Relaxed structures: Ir(111) on K-ended KMgF3(001) (cubic perovskite structure)

The metal film is strained to fit the substrate, and the learned potential PET-MAD placed it. DFT then relaxed the substrate's upper half and the film's two nearest planes, with the rest of the film rigid.

The substrate's slab alone (45 F, 15 K and 15 Mg atoms), relaxed in r2SCAN+rVV10:
75
Lattice="3.9621 3.9621 0 -11.8864 7.9243 0 0 0 30.8624" pbc="T T F"
F 0 1.981 5.5
F -5.943 3.962 5.5
F -1.981 3.962 5.5
F 1.981 3.962 5.5
F -7.924 5.943 5.5
F -3.962 5.943 5.5
F 0 5.943 5.5
F -9.905 7.924 5.5
F -5.943 7.924 5.5
F -7.924 9.905 5.5
Mg -1.981 1.981 5.614
Mg 1.981 1.981 5.614
Mg -5.943 5.943 5.614
Mg -1.981 5.943 5.614
Mg -5.943 9.905 5.614
K 0 0 7.501
F -1.981 1.981 7.549
F 1.981 1.981 7.549
K -3.962 3.962 7.501
K 0 3.962 7.501
F -5.943 5.943 7.549
F -1.981 5.943 7.549
K -7.924 7.924 7.501
K -3.962 7.924 7.501
F -5.943 9.905 7.549
Mg -1.981 1.981 9.528
F 0 1.981 9.528
Mg 1.981 1.981 9.528
F -5.943 3.962 9.528
F -1.981 3.962 9.528
F 1.981 3.962 9.528
F -7.924 5.943 9.528
Mg -5.943 5.943 9.528
F -3.962 5.943 9.528
Mg -1.981 5.943 9.528
F 0 5.943 9.528
F -9.905 7.924 9.528
F -5.943 7.924 9.528
F -7.924 9.905 9.528
Mg -5.943 9.905 9.528
K 0 0 11.509
F -1.981 1.981 11.509
F 1.981 1.981 11.509
K -3.962 3.962 11.509
K 0 3.962 11.509
F -5.943 5.943 11.509
F -1.981 5.943 11.509
K -7.924 7.924 11.509
K -3.962 7.924 11.509
F -5.943 9.905 11.509
Mg -1.981 1.981 13.509
F 0 1.981 13.48
Mg 1.981 1.981 13.509
F -5.943 3.962 13.48
F -1.981 3.962 13.48
F 1.981 3.962 13.48
F -7.924 5.943 13.48
Mg -5.943 5.943 13.509
F -3.962 5.943 13.48
Mg -1.981 5.943 13.509
F 0 5.943 13.48
F -9.905 7.924 13.48
F -5.943 7.924 13.48
F -7.924 9.905 13.48
Mg -5.943 9.905 13.509
K 0 0 15.407
K -3.962 3.962 15.407
K 0.001 3.962 15.407
K -7.924 7.924 15.407
K -3.962 7.924 15.407
F -1.981 1.981 15.474
F 1.981 1.981 15.474
F -5.943 5.943 15.474
F -1.981 5.943 15.474
F -5.943 9.905 15.474

The strained film alone (48 Ir atoms), relaxed in r2SCAN+rVV10:
48
Lattice="3.9621 3.9621 0 -11.8864 7.9243 0 0 0 30.8624" pbc="T T F"
Ir 0.02 0.85 17.762
Ir 2.001 2.831 17.762
Ir -0.64 3.491 17.762
Ir -3.282 4.151 17.762
Ir -5.923 4.812 17.762
Ir 1.341 5.472 17.762
Ir -1.301 6.132 17.762
Ir -3.942 6.793 17.762
Ir -6.583 7.453 17.762
Ir -9.225 8.113 17.762
Ir -4.602 9.434 17.762
Ir -7.244 10.095 17.762
Ir 0.477 2.381 19.92
Ir -2.165 3.042 19.92
Ir -4.806 3.702 19.92
Ir 2.458 4.362 19.92
Ir -0.184 5.023 19.92
Ir -2.825 5.683 19.92
Ir -5.466 6.343 19.92
Ir -8.108 7.004 19.92
Ir -10.749 7.664 19.92
Ir -3.485 8.325 19.92
Ir -6.127 8.985 19.92
Ir -8.768 9.645 19.92
Ir -1.053 1.927 22.084
Ir -3.695 2.588 22.084
Ir 0.928 3.908 22.084
Ir -1.714 4.569 22.084
Ir -4.355 5.229 22.084
Ir -6.996 5.89 22.084
Ir -9.638 6.55 22.084
Ir -2.374 7.21 22.084
Ir -5.015 7.871 22.084
Ir -7.657 8.531 22.084
Ir -10.298 9.191 22.084
Ir -8.317 11.172 22.084
Ir 0.047 0.827 24.298
Ir 2.028 2.808 24.298
Ir -0.613 3.468 24.298
Ir -3.254 4.129 24.298
Ir -5.896 4.789 24.298
Ir 1.368 5.449 24.298
Ir -1.273 6.11 24.298
Ir -3.915 6.77 24.298
Ir -6.556 7.43 24.298
Ir -9.198 8.091 24.298
Ir -4.575 9.411 24.298
Ir -7.217 10.072 24.298
